Relaxed crystal structures

Cu2FeGaS4 (I-4), relaxed in r2SCAN+rVV10:
{"group": "I-4", "cell": {"a": 5.261, "c": 10.529}, "sites": [["Cu", "2a", 0, 0, 0], ["Cu", "2c", 0, 0.5, 0.25], ["Fe", "2d", 0, 0.5, 0.75], ["Ga", "2b", 0, 0, 0.5], ["S", "8g", 0.2495, 0.2498, 0.1254]]}

FeGa3As4 (P-4m2), relaxed in r2SCAN+rVV10:
{"group": "P-4m2", "cell": {"a": 3.968, "c": 11.265}, "sites": [["Fe", "1a", 0, 0, 0], ["Ga", "2f", 0.5, 0.5, 0.2479], ["Ga", "1d", 0, 0, 0.5], ["As", "2g", 0, 0.5, 0.1209], ["As", "2g", 0, 0.5, 0.6258]]}

Tl2FeGaSe4 (I-42m), relaxed in r2SCAN+rVV10:
{"group": "I-42m", "cell": {"a": 8.013, "c": 6.378}, "sites": [["Fe", "2a", 0, 0, 0], ["Ga", "2b", 0, 0, 0.5], ["Tl", "4c", 0, 0.5, 0], ["Se", "8i", 0.1615, 0.1615, 0.249]]}

Tl2FeGaS4 (C2), relaxed in r2SCAN+rVV10:
{"group": "C2", "cell": {"a": 9.778, "b": 7.971, "c": 6.091, "beta": 127.12}, "sites": [["Tl", "2a", 0, 0, 0], ["Tl", "2b", 0, 0.0962, 0.5], ["Fe", "2a", 0, 0.5396, 0], ["Ga", "2b", 0, 0.5566, 0.5], ["S", "4c", 0.1559, 0.701, 0.9079], ["S", "4c", 0.1571, 0.3969, 0.4089]]}

FeIn2GaSe4 (P1), relaxed in r2SCAN+rVV10:
{"group": "P1", "cell": {"a": 6.101, "b": 6.259, "c": 6.859, "alpha": 101.93, "beta": 106.01, "gamma": 116.68}, "sites": [["Fe", "1a", 0, 0, 0], ["In", "1a", 0.5715, 0.2917, 0.604], ["In", "1a", 0.9211, 0.6599, 0.393], ["Ga", "1a", 0.4866, 0.9507, 0.0012], ["Se", "1a", 0.0736, 0.6487, 0.0136], ["Se", "1a", 0.4096, 0.2979, 0.9835], ["Se", "1a", 0.5777, 0.821, 0.6913], ["Se", "1a", 0.9051, 0.1134, 0.3105]]}

Tl2FeGaSe4 (Cm), relaxed in r2SCAN+rVV10:
{"group": "Cm", "cell": {"a": 6.885, "b": 12.012, "c": 6.088, "beta": 120.19}, "sites": [["Tl", "4b", 0, 0.2061, 0], ["Fe", "2a", 0.4836, 0, 0.7332], ["Ga", "2a", 0.5165, 0, 0.2585], ["Se", "2a", 0.1887, 0, 0.8349], ["Se", "2a", 0.8123, 0, 0.1558], ["Se", "4b", 0.0041, 0.3432, 0.4995]]}

Tl2FeGaSe4 (P-4m2), relaxed in r2SCAN+rVV10:
{"group": "P-4m2", "cell": {"a": 3.84, "c": 13.768}, "sites": [["Fe", "1a", 0, 0, 0], ["Ga", "1c", 0.5, 0.5, 0.5], ["Tl", "2g", 0, 0.5, 0.7543], ["Se", "2g", 0, 0.5, 0.1007], ["Se", "2g", 0, 0.5, 0.3921]]}

FeGa4As4Se (Cm), relaxed in r2SCAN+rVV10:
{"group": "Cm", "cell": {"a": 6.885, "b": 4, "c": 16.463, "beta": 97.42}, "sites": [["Fe", "2a", 0, 0, 0], ["Ga", "2a", 0.1771, 0, 0.6016], ["Ga", "2a", 0.3865, 0, 0.2022], ["Ga", "2a", 0.5744, 0, 0.8015], ["Ga", "2a", 0.7818, 0, 0.4015], ["As", "2a", 0.1311, 0, 0.4507], ["As", "2a", 0.5263, 0, 0.6506], ["As", "2a", 0.7355, 0, 0.2506], ["As", "2a", 0.9236, 0, 0.8521], ["Se", "2a", 0.3475, 0, 0.0522]]}
